Relaxed structures from a DFT study of Ni substituting for Si at the coincidence interface of Si-terminated NiSi2(111) with Ta-terminated WC-type TaN(0001)

They can include metastable forms and reference structures, such as a clean host or a free molecule. Learned potentials proposed many of the starting structures, and made any amorphous part.

A periodic cell (N36Ni36Si69Ta48), relaxed in r2SCAN with the first 45 atoms held:
189
Lattice="9.52 3.2978 0 -7.616 6.5957 0 0 0 26.9676" pbc="T T T"
Si 3.81 4.396 0.139
N -1.902 5.495 21.661
N 4.791 1.666 21.769
N 1.925 2.19 21.811
N -0.964 2.732 21.757
N 6.663 3.867 21.811
N 0.955 4.912 21.769
N -4.764 6.065 21.757
N -7.614 6.595 21.839
N 5.684 6.611 21.769
N 2.842 7.132 21.811
N 0.023 7.69 21.757
N 3.81 4.396 21.869
Ta -2.245 3.911 23.131
Ta -0.358 5.991 23.131
Ta -3.103 6.585 23.131
Ta 6.404 2.234 23.228
Ta 0.64 3.231 23.228
Ta 4.386 7.724 23.228
Ta -1.256 1.156 23.312
Ta -5.983 7.106 23.312
Ta 1.533 8.225 23.312
Ta 3.572 2.708 23.351
Ta 5.392 5.034 23.351
Ta 2.467 5.447 23.351
Si -1.953 3.098 25.421
Si 5.538 3.337 25.393
Si 2.029 3.43 25.393
Si 3.864 6.422 25.393
Si -7.614 6.595 25.382
Si -3.953 6.738 25.421
Si 0.2 6.65 25.421
Ni -1.902 5.495 25.767
Ni 0.037 2.178 26.053
Ni -5.744 5.476 26.053
Ni 0.002 8.833 26.053
Ni 3.757 2.24 26.371
Ni 5.704 5.428 26.371
Ni 1.97 5.52 26.371
Si -3.798 4.416 26.811
Si -0.019 4.393 26.811
Si -1.889 7.677 26.811
Si 1.878 1.098 26.934
Si 7.633 4.372 26.934
Si 1.92 7.719 26.934
Si -1.914 5.504 1.304
Si -0.005 2.205 1.442
Si -5.722 5.504 1.447
Si 0.001 8.803 1.445
Si 3.793 2.224 1.637
Si 1.913 5.501 1.635
Si 5.693 5.483 1.632
Ni -3.812 4.444 2.235
Ni -0.062 4.389 2.244
Ni -1.867 7.677 2.247
Ni 1.858 1.084 2.314
Ni 7.653 4.39 2.311
Ni 1.894 7.743 2.319
Ni 3.798 4.407 2.462
Si -3.802 6.616 3.049
Si -1.94 3.308 3.076
Si 1.858 3.302 3.077
Si 5.732 3.292 3.077
Si 0.002 6.584 3.08
Si 3.806 6.635 3.093
Si 9.51 3.305 3.15
Si -3.83 4.44 4.597
Si -0.061 4.396 4.609
Si 7.623 4.412 4.65
Si -1.881 7.695 4.61
Si 1.875 1.1 4.652
Si 3.785 4.416 4.722
Si 1.882 7.724 4.662
Ni -1.976 3.314 5.428
Ni 1.848 3.314 5.389
Ni 5.719 3.311 5.389
Ni -3.802 6.634 5.371
Ni 0.005 6.573 5.43
Ni 3.794 6.634 5.42
Ni 9.504 3.309 5.508
Si -0.044 2.245 6.207
Si 3.787 2.233 6.17
Si -5.681 5.521 6.214
Si -1.93 5.519 6.241
Si -0.041 8.781 6.216
Si 1.903 5.5 6.25
Si 5.665 5.5 6.258
Si 1.863 3.341 7.75
Si -3.795 6.631 7.743
Si -0.015 0.032 7.825
Si -1.982 3.349 7.798
Si 5.661 3.31 7.752
Si -0.043 6.584 7.809
Si 3.801 6.604 7.782
Ni 3.768 2.24 8.414
Ni -0.046 2.29 8.494
Ni -5.659 5.504 8.506
Ni -1.944 5.536 8.548
Ni -0.098 8.783 8.505
Ni 1.923 5.488 8.581
Ni 5.63 5.499 8.602
Si 7.581 4.412 9.226
Si 1.878 7.74 9.189
Si 1.934 1.165 9.269
Si -3.741 4.434 9.522
Si -0.072 4.491 9.465
Si 3.778 4.28 9.581
Si -2.116 7.692 9.597
Si -0.072 2.241 10.782
Si -5.661 5.476 10.824
Si -0.129 8.768 10.811
Ni 3.78 2.299 10.938
Si 1.899 5.519 10.923
Si 5.619 5.533 10.959
Ni 1.891 7.815 11.395
Ni 1.653 1.025 11.455
Ni 7.539 4.338 11.46
Ni 0.086 4.41 11.838
Ni -3.836 4.348 11.937
Ni -1.913 7.691 12.011
Ni 3.736 4.581 12.056
Si 1.963 3.121 12.333
Si 5.607 3.332 12.333
Si -4.114 6.839 12.291
Si -1.739 2.997 12.396
Si 9.415 3.305 12.378
Si 0.197 6.873 12.374
Si -1.898 5.462 12.486
Si 3.593 6.768 12.467
Ta 1.614 0.583 14.434
Ta 1.62 8.188 14.443
Ta 3.536 2.762 14.45
Ta 8.213 4.396 14.478
Ta 5.385 4.953 14.51
Ta 2.543 5.451 14.537
Ta 0.609 3.305 14.552
Ta -2.275 3.86 14.634
Ta -5.035 4.431 14.611
Ta -0.297 5.98 14.621
Ta -3.14 6.608 14.597
Ta -1.238 8.763 14.558
N -7.609 6.589 15.925
N 4.786 1.657 16.011
N 1.92 2.212 15.95
N -0.966 2.728 16.019
N 6.646 3.841 15.979
N 3.821 4.388 15.978
N 0.97 4.918 16.043
N -4.76 6.078 16.021
N 2.874 7.122 15.984
N 0.033 7.678 16.011
N -1.899 5.492 16.069
N 5.694 6.589 16.055
Ta 1.587 0.552 17.417
Ta 3.497 2.746 17.429
Ta 0.64 3.283 17.444
Ta 8.255 4.386 17.425
Ta 5.396 4.938 17.448
Ta 1.598 8.242 17.422
Ta -1.257 8.793 17.442
Ta -2.221 3.836 17.469
Ta 2.548 5.488 17.451
Ta -0.303 6.04 17.461
Ta -3.171 6.603 17.455
Ta 4.44 7.696 17.46
N 4.765 1.662 18.889
N 1.914 2.191 18.89
N -0.945 2.729 18.89
N 6.669 3.849 18.897
N 3.812 4.391 18.905
N 0.969 4.934 18.896
N -1.9 5.495 18.883
N -4.769 6.052 18.89
N -7.611 6.593 18.886
N 5.702 6.584 18.9
N 2.853 7.14 18.899
N 0.016 7.701 18.887
Ta 6.358 2.208 20.343
Ta 0.645 3.281 20.344
Ta -2.226 3.836 20.314
Ta -0.302 6.042 20.313
Ta -3.174 6.606 20.311
Ta 4.431 7.695 20.348
Ta 1.587 0.552 20.355
Ta 3.499 2.752 20.37
Ta 8.252 4.39 20.357
Ta 5.389 4.945 20.376
Ta 2.545 5.486 20.376
Ta 1.595 8.244 20.357

A periodic cell (N36Ni36Si69Ta48), relaxed in r2SCAN with the first 45 atoms held:
189
Lattice="9.52 3.2978 0 -7.616 6.5957 0 0 0 26.9676" pbc="T T T"
Si 3.81 4.396 0.139
N -1.902 5.495 21.661
N 4.791 1.666 21.769
N 1.925 2.19 21.811
N -0.964 2.732 21.757
N 6.663 3.867 21.811
N 0.955 4.912 21.769
N -4.764 6.065 21.757
N -7.614 6.595 21.839
N 5.684 6.611 21.769
N 2.842 7.132 21.811
N 0.023 7.69 21.757
N 3.81 4.396 21.869
Ta -2.245 3.911 23.131
Ta -0.358 5.991 23.131
Ta -3.103 6.585 23.131
Ta 6.404 2.234 23.228
Ta 0.64 3.231 23.228
Ta 4.386 7.724 23.228
Ta -1.256 1.156 23.312
Ta -5.983 7.106 23.312
Ta 1.533 8.225 23.312
Ta 3.572 2.708 23.351
Ta 5.392 5.034 23.351
Ta 2.467 5.447 23.351
Si -1.953 3.098 25.421
Si 5.538 3.337 25.393
Si 2.029 3.43 25.393
Si 3.864 6.422 25.393
Si -7.614 6.595 25.382
Si -3.953 6.738 25.421
Si 0.2 6.65 25.421
Ni -1.902 5.495 25.767
Ni 0.037 2.178 26.053
Ni -5.744 5.476 26.053
Ni 0.002 8.833 26.053
Ni 3.757 2.24 26.371
Ni 5.704 5.428 26.371
Ni 1.97 5.52 26.371
Si -3.798 4.416 26.811
Si -0.019 4.393 26.811
Si -1.889 7.677 26.811
Si 1.878 1.098 26.934
Si 7.633 4.372 26.934
Si 1.92 7.719 26.934
Si -1.909 5.5 1.305
Si -0.004 2.199 1.446
Si -5.722 5.504 1.445
Si 0.001 8.796 1.444
Si 3.799 2.22 1.635
Si 1.919 5.493 1.632
Si 5.696 5.487 1.632
Ni -0.052 4.382 2.249
Ni -3.812 4.454 2.241
Ni -1.867 7.669 2.247
Ni 1.867 1.083 2.315
Ni 7.647 4.382 2.309
Ni 1.896 7.731 2.308
Ni 3.806 4.403 2.46
Si -1.938 3.305 3.06
Si 1.87 3.297 3.085
Si 5.729 3.28 3.084
Si 9.515 3.296 3.125
Si -3.798 6.621 3.071
Si 0.004 6.578 3.075
Si 3.809 6.63 3.088
Si -3.823 4.449 4.603
Si -0.047 4.385 4.611
Si 7.619 4.396 4.643
Si -1.88 7.683 4.611
Si 1.888 7.702 4.645
Si 1.881 1.097 4.653
Si 3.799 4.404 4.719
Ni -1.971 3.304 5.394
Ni 1.873 3.304 5.405
Ni 5.717 3.289 5.405
Ni -3.797 6.649 5.417
Ni 0.01 6.563 5.423
Ni 3.804 6.624 5.414
Ni 1.89 9.88 5.462
Si -0.041 2.221 6.157
Si 3.795 2.236 6.243
Si -5.688 5.517 6.195
Si -1.921 5.5 6.233
Si 1.91 5.492 6.243
Si 5.684 5.488 6.235
Si -0.026 8.767 6.205
Si -1.95 3.32 7.766
Si 1.86 3.323 7.77
Si 5.69 3.304 7.767
Si 9.495 3.291 7.776
Si -0.024 6.544 7.801
Si -3.791 6.633 7.795
Si 3.811 6.604 7.764
Ni -0.042 2.212 8.386
Ni -5.667 5.496 8.477
Ni -1.914 5.491 8.536
Ni -0.08 8.77 8.491
Ni 3.79 2.259 8.574
Ni 1.919 5.49 8.577
Ni 5.657 5.487 8.565
Si 1.88 7.735 9.193
Si 1.806 1.156 9.261
Si 7.651 4.452 9.286
Si -3.733 4.398 9.472
Si -0.069 4.373 9.547
Si 3.775 4.415 9.473
Si -1.962 7.614 9.477
Ni 0.045 2.484 10.848
Si -5.666 5.457 10.761
Si -0.1 8.808 10.78
Si 3.779 2.219 10.918
Si 5.637 5.471 10.921
Si 1.865 5.57 10.922
Ni 1.897 7.862 11.409
Ni 1.902 1.019 11.462
Ni 7.529 4.327 11.509
Ni -3.841 4.254 11.844
Ni 3.698 4.423 11.915
Ni -2.019 7.749 11.868
Ni 0.192 4.695 12.207
Si -0.02 0.122 12.318
Si 1.832 3.095 12.348
Si -1.506 3.003 12.366
Si 5.686 3.355 12.397
Si -4.199 6.472 12.438
Si 3.605 6.712 12.417
Si 0.146 7.016 12.426
Si -1.956 5.502 12.493
Ta 1.629 8.218 14.421
Ta 1.619 0.585 14.453
Ta 3.509 2.762 14.496
Ta 8.209 4.391 14.47
Ta 5.371 4.956 14.505
Ta 2.524 5.447 14.489
Ta 0.59 3.292 14.589
Ta -2.27 3.852 14.608
Ta -5.024 4.423 14.572
Ta -0.311 5.991 14.641
Ta -3.116 6.637 14.641
Ta -1.257 8.754 14.567
N -7.608 6.594 15.922
N 4.779 1.676 16.041
N 1.92 2.212 15.978
N -0.977 2.727 16.019
N 6.646 3.842 15.977
N 3.811 4.392 15.978
N 0.961 4.922 16.038
N -4.757 6.074 16.016
N 5.699 6.587 16.041
N 2.873 7.124 15.957
N 0.036 7.684 16.008
N -1.901 5.489 16.072
Ta 1.587 0.552 17.423
Ta 3.495 2.752 17.445
Ta 8.252 4.387 17.425
Ta 5.394 4.942 17.445
Ta 2.546 5.493 17.44
Ta 4.439 7.696 17.447
Ta 1.6 8.244 17.415
Ta -1.256 8.797 17.449
Ta 0.639 3.287 17.453
Ta -2.225 3.837 17.464
Ta -0.303 6.044 17.466
Ta -3.173 6.603 17.469
N 4.764 1.665 18.896
N 1.913 2.193 18.897
N -0.948 2.73 18.891
N 6.668 3.852 18.896
N 3.811 4.396 18.905
N 0.97 4.937 18.895
N -1.9 5.494 18.885
N -4.771 6.05 18.889
N -7.612 6.593 18.885
N 5.701 6.586 18.895
N 2.853 7.141 18.892
N 0.018 7.703 18.888
Ta 6.359 2.209 20.346
Ta 0.644 3.283 20.346
Ta -2.227 3.836 20.314
Ta -0.302 6.043 20.314
Ta -3.175 6.606 20.315
Ta 4.43 7.695 20.345
Ta 1.586 0.552 20.357
Ta 3.498 2.754 20.375
Ta 8.252 4.39 20.358
Ta 5.389 4.946 20.375
Ta 2.545 5.488 20.374
Ta 1.595 8.244 20.355

A periodic cell (N36Ni36Si69Ta48), relaxed in r2SCAN with the first 45 atoms held:
189
Lattice="9.52 3.2978 0 -7.616 6.5957 0 0 0 26.9676" pbc="T T T"
Si 3.81 4.396 0.139
N -1.902 5.495 21.661
N 4.791 1.666 21.769
N 1.925 2.19 21.811
N -0.964 2.732 21.757
N 6.663 3.867 21.811
N 0.955 4.912 21.769
N -4.764 6.065 21.757
N -7.614 6.595 21.839
N 5.684 6.611 21.769
N 2.842 7.132 21.811
N 0.023 7.69 21.757
N 3.81 4.396 21.869
Ta -2.245 3.911 23.131
Ta -0.358 5.991 23.131
Ta -3.103 6.585 23.131
Ta 6.404 2.234 23.228
Ta 0.64 3.231 23.228
Ta 4.386 7.724 23.228
Ta -1.256 1.156 23.312
Ta -5.983 7.106 23.312
Ta 1.533 8.225 23.312
Ta 3.572 2.708 23.351
Ta 5.392 5.034 23.351
Ta 2.467 5.447 23.351
Si -1.953 3.098 25.421
Si 5.538 3.337 25.393
Si 2.029 3.43 25.393
Si 3.864 6.422 25.393
Si -7.614 6.595 25.382
Si -3.953 6.738 25.421
Si 0.2 6.65 25.421
Ni -1.902 5.495 25.767
Ni 0.037 2.178 26.053
Ni -5.744 5.476 26.053
Ni 0.002 8.833 26.053
Ni 3.757 2.24 26.371
Ni 5.704 5.428 26.371
Ni 1.97 5.52 26.371
Si -3.798 4.416 26.811
Si -0.019 4.393 26.811
Si -1.889 7.677 26.811
Si 1.878 1.098 26.934
Si 7.633 4.372 26.934
Si 1.92 7.719 26.934
Si -1.902 5.497 1.302
Si 0.001 2.195 1.443
Si -5.713 5.499 1.443
Si 0.006 8.795 1.443
Si 3.804 2.216 1.633
Si 1.925 5.493 1.633
Si 5.702 5.482 1.633
Ni -3.799 4.448 2.242
Ni -0.045 4.377 2.244
Ni -1.86 7.665 2.244
Ni 1.872 1.077 2.312
Ni 7.655 4.379 2.31
Ni 1.903 7.736 2.311
Ni 3.811 4.397 2.458
Si 0.002 0 3.135
Si -1.926 3.3 3.066
Si 1.876 3.29 3.081
Si 5.738 3.276 3.078
Si -3.791 6.617 3.065
Si 0.013 6.573 3.067
Si 3.819 6.627 3.079
Si 1.895 1.091 4.646
Si -3.805 4.441 4.602
Si -0.034 4.378 4.604
Si 7.633 4.394 4.645
Si -1.865 7.675 4.603
Si 1.904 7.711 4.646
Si 3.81 4.399 4.715
Ni -1.951 3.297 5.412
Ni 1.882 3.296 5.399
Ni 5.73 3.28 5.398
Ni -3.782 6.641 5.41
Ni 0.029 6.556 5.412
Ni 3.821 6.621 5.399
Ni 0.001 0.002 5.486
Si -0.021 2.231 6.192
Si 3.808 2.228 6.224
Si -5.671 5.505 6.189
Si -1.901 5.498 6.221
Si 1.933 5.487 6.226
Si 5.693 5.481 6.226
Si -0.011 8.76 6.192
Si 1.895 3.322 7.748
Si 5.7 3.279 7.749
Si 3.836 6.595 7.749
Si 0.001 0.001 7.789
Si -1.936 3.324 7.78
Si -3.768 6.613 7.779
Si -0.003 6.556 7.78
Ni -0.003 2.261 8.483
Ni -5.655 5.473 8.481
Ni -1.903 5.498 8.525
Ni -0.048 8.761 8.484
Ni 3.806 2.248 8.555
Ni 1.95 5.478 8.556
Ni 5.675 5.47 8.557
Si 1.897 1.089 9.208
Si 7.633 4.397 9.209
Si 1.9 7.711 9.207
Si -3.73 4.394 9.478
Si 3.809 4.398 9.483
Si -0.033 4.467 9.48
Si -1.945 7.632 9.479
Si 0.047 2.249 10.8
Si -5.691 5.432 10.799
Si -0.067 8.81 10.801
Si 3.779 2.221 10.92
Si 1.939 5.512 10.921
Si 5.708 5.46 10.921
Ni 1.858 1.03 11.429
Ni 7.699 4.391 11.431
Ni 1.868 7.771 11.429
Ni -3.904 4.226 11.832
Ni 0.198 4.403 11.836
Ni -2.007 7.862 11.835
Ni 3.807 4.397 11.93
Si -1.686 3.134 12.349
Si -4.059 6.488 12.348
Si 0.033 6.868 12.35
Si 0 0 12.357
Si 1.934 3.098 12.436
Si 5.867 3.423 12.435
Si 3.62 6.67 12.437
Ni -1.904 5.496 12.536
Ta 1.624 0.588 14.422
Ta 8.2 4.407 14.423
Ta 1.604 8.191 14.422
Ta 3.539 2.765 14.515
Ta 5.357 4.976 14.519
Ta 2.532 5.445 14.517
Ta 0.584 3.304 14.586
Ta -2.28 3.868 14.63
Ta -5.043 4.435 14.585
Ta -0.307 5.983 14.63
Ta -3.124 6.634 14.629
Ta -1.249 8.745 14.585
N -7.614 6.594 15.905
N 1.916 2.211 15.97
N -0.979 2.732 16.016
N 6.649 3.848 15.971
N 3.809 4.396 16.002
N -4.758 6.076 16.015
N 2.864 7.128 15.97
N 0.029 7.677 16.015
N 4.778 1.669 16.05
N 0.964 4.921 16.05
N -1.903 5.495 16.069
N 5.687 6.597 16.052
Ta 1.582 0.552 17.414
Ta 3.493 2.75 17.45
Ta 8.252 4.388 17.414
Ta 2.543 5.493 17.45
Ta 1.595 8.247 17.414
Ta 6.358 2.204 17.451
Ta 0.637 3.285 17.451
Ta -2.226 3.839 17.466
Ta 5.393 4.944 17.45
Ta -0.306 6.044 17.465
Ta -3.175 6.603 17.466
Ta 4.434 7.699 17.451
N 4.763 1.664 18.899
N 1.91 2.192 18.897
N -0.949 2.73 18.89
N 6.668 3.853 18.897
N 3.809 4.396 18.911
N 0.967 4.936 18.899
N -1.903 5.495 18.887
N -4.774 6.052 18.89
N -7.614 6.595 18.882
N 5.699 6.587 18.899
N 2.85 7.143 18.897
N 0.016 7.704 18.89
Ta 6.358 2.21 20.346
Ta 0.643 3.282 20.346
Ta -2.227 3.837 20.314
Ta -0.303 6.043 20.314
Ta -3.176 6.606 20.314
Ta 4.429 7.696 20.346
Ta 1.585 0.552 20.355
Ta 3.497 2.753 20.376
Ta 8.251 4.391 20.355
Ta 5.389 4.947 20.376
Ta 2.544 5.488 20.376
Ta 1.594 8.245 20.355

A periodic cell (N36Ni36Si69Ta48), relaxed in r2SCAN with the first 45 atoms held:
189
Lattice="9.52 3.2978 0 -7.616 6.5957 0 0 0 26.9676" pbc="T T T"
Si 3.81 4.396 0.139
N -1.902 5.495 21.661
N 4.791 1.666 21.769
N 1.925 2.19 21.811
N -0.964 2.732 21.757
N 6.663 3.867 21.811
N 0.955 4.912 21.769
N -4.764 6.065 21.757
N -7.614 6.595 21.839
N 5.684 6.611 21.769
N 2.842 7.132 21.811
N 0.023 7.69 21.757
N 3.81 4.396 21.869
Ta -2.245 3.911 23.131
Ta -0.358 5.991 23.131
Ta -3.103 6.585 23.131
Ta 6.404 2.234 23.228
Ta 0.64 3.231 23.228
Ta 4.386 7.724 23.228
Ta -1.256 1.156 23.312
Ta -5.983 7.106 23.312
Ta 1.533 8.225 23.312
Ta 3.572 2.708 23.351
Ta 5.392 5.034 23.351
Ta 2.467 5.447 23.351
Si -1.953 3.098 25.421
Si 5.538 3.337 25.393
Si 2.029 3.43 25.393
Si 3.864 6.422 25.393
Si -7.614 6.595 25.382
Si -3.953 6.738 25.421
Si 0.2 6.65 25.421
Ni -1.902 5.495 25.767
Ni 0.037 2.178 26.053
Ni -5.744 5.476 26.053
Ni 0.002 8.833 26.053
Ni 3.757 2.24 26.371
Ni 5.704 5.428 26.371
Ni 1.97 5.52 26.371
Si -3.798 4.416 26.811
Si -0.019 4.393 26.811
Si -1.889 7.677 26.811
Si 1.878 1.098 26.934
Si 7.633 4.372 26.934
Si 1.92 7.719 26.934
Si -1.929 5.494 1.306
Si -0.028 2.192 1.444
Si -5.74 5.499 1.447
Si -0.022 8.793 1.442
Si 3.768 2.214 1.635
Si 1.89 5.491 1.633
Si 5.661 5.479 1.636
Ni -0.078 4.373 2.249
Ni -1.894 7.664 2.239
Ni 1.835 1.077 2.318
Ni -3.835 4.443 2.252
Ni 7.614 4.379 2.303
Ni 1.872 7.736 2.313
Ni 3.763 4.391 2.467
Si -1.964 3.293 3.073
Si 1.83 3.286 3.105
Si 5.696 3.274 3.078
Si 9.473 3.302 3.135
Si -3.83 6.616 3.062
Si -0.025 6.572 3.064
Si 3.776 6.621 3.09
Si -3.874 4.432 4.612
Si -0.103 4.373 4.613
Si 7.553 4.397 4.638
Si -1.933 7.675 4.599
Si 1.838 7.714 4.65
Si 1.818 1.088 4.656
Si 3.722 4.389 4.728
Ni -2.021 3.289 5.42
Ni 1.79 3.281 5.442
Ni 5.649 3.279 5.395
Ni -3.853 6.64 5.404
Ni -0.04 6.56 5.403
Ni 3.743 6.607 5.417
Ni 9.425 3.312 5.484
Si -5.763 5.512 6.148
Si 3.727 2.224 6.235
Si -1.974 5.494 6.207
Si 1.842 5.48 6.245
Si 5.618 5.474 6.238
Si -0.099 8.76 6.197
Si -0.119 2.223 6.258
Si -2.041 3.309 7.796
Si 1.763 3.31 7.805
Si 5.59 3.289 7.752
Si 9.383 3.32 7.797
Si -3.88 6.613 7.763
Si -0.103 6.552 7.768
Si 3.727 6.588 7.767
Ni -5.791 5.497 8.408
Ni -2.003 5.493 8.499
Ni -0.175 8.761 8.49
Ni -0.148 2.248 8.588
Ni 3.704 2.238 8.57
Ni 1.825 5.475 8.584
Ni 5.574 5.469 8.573
Si 1.773 1.088 9.206
Si 1.791 7.722 9.178
Si 7.484 4.391 9.319
Si -3.878 4.418 9.382
Si 3.706 4.411 9.482
Si -0.181 4.457 9.546
Si -2.068 7.594 9.463
Si -5.863 5.508 10.708
Si -0.242 8.742 10.792
Si 3.653 2.199 10.917
Si 1.775 5.517 10.941
Si -0.258 2.311 11.03
Si 5.614 5.514 10.989
Ni 1.686 1.097 11.42
Ni 1.755 7.804 11.396
Ni 7.45 4.215 11.568
Ni -4.131 4.375 11.653
Ni 3.641 4.419 11.91
Ni -2.167 7.672 11.871
Ni 0.014 4.51 11.985
Ni -2.064 3.104 12.333
Si 1.824 3.116 12.446
Si 5.542 3.279 12.383
Si 9.426 3.301 12.378
Si -4.308 6.538 12.401
Si 3.482 6.715 12.426
Si 0 6.907 12.372
Si -2.102 5.385 12.47
Ta 1.619 0.596 14.437
Ta 1.633 8.178 14.424
Ta 3.547 2.782 14.51
Ta -5.003 4.433 14.538
Ta 8.233 4.381 14.494
Ta 5.432 4.954 14.462
Ta 2.561 5.436 14.54
Ta 0.573 3.306 14.605
Ta -2.215 3.849 14.606
Ta -0.304 5.98 14.627
Ta -3.119 6.65 14.619
Ta -1.238 8.759 14.552
N -7.598 6.587 15.925
N 4.797 1.679 16.036
N 1.927 2.218 15.973
N -0.962 2.727 16.044
N -3.797 3.295 16.023
N 6.666 3.843 15.977
N 3.83 4.399 15.994
N -4.743 6.077 15.998
N 2.895 7.13 15.957
N 0.043 7.678 16.005
N 0.976 4.932 16.056
N -1.898 5.497 16.067
Ta -1.256 1.088 17.431
Ta 3.506 2.753 17.445
Ta -5.068 4.399 17.436
Ta 5.406 4.945 17.437
Ta -6.019 7.148 17.417
Ta 1.611 8.243 17.414
Ta -1.245 8.797 17.445
Ta 0.649 3.288 17.461
Ta -2.215 3.841 17.464
Ta 2.559 5.495 17.45
Ta -0.295 6.045 17.464
Ta -3.163 6.605 17.459
N 4.772 1.665 18.894
N 1.921 2.192 18.897
N -0.941 2.731 18.895
N 6.675 3.852 18.896
N 3.821 4.397 18.906
N 0.976 4.938 18.9
N -1.895 5.498 18.884
N -4.763 6.05 18.884
N -7.603 6.592 18.886
N 5.707 6.588 18.891
N 2.863 7.144 18.893
N 0.025 7.704 18.887
Ta 6.362 2.21 20.344
Ta 0.648 3.283 20.348
Ta -2.223 3.837 20.313
Ta -0.299 6.044 20.314
Ta -3.171 6.607 20.312
Ta 4.434 7.696 20.341
Ta 1.591 0.552 20.355
Ta 3.502 2.754 20.375
Ta 8.255 4.39 20.359
Ta 5.393 4.947 20.373
Ta 2.549 5.488 20.375
Ta 1.599 8.244 20.355
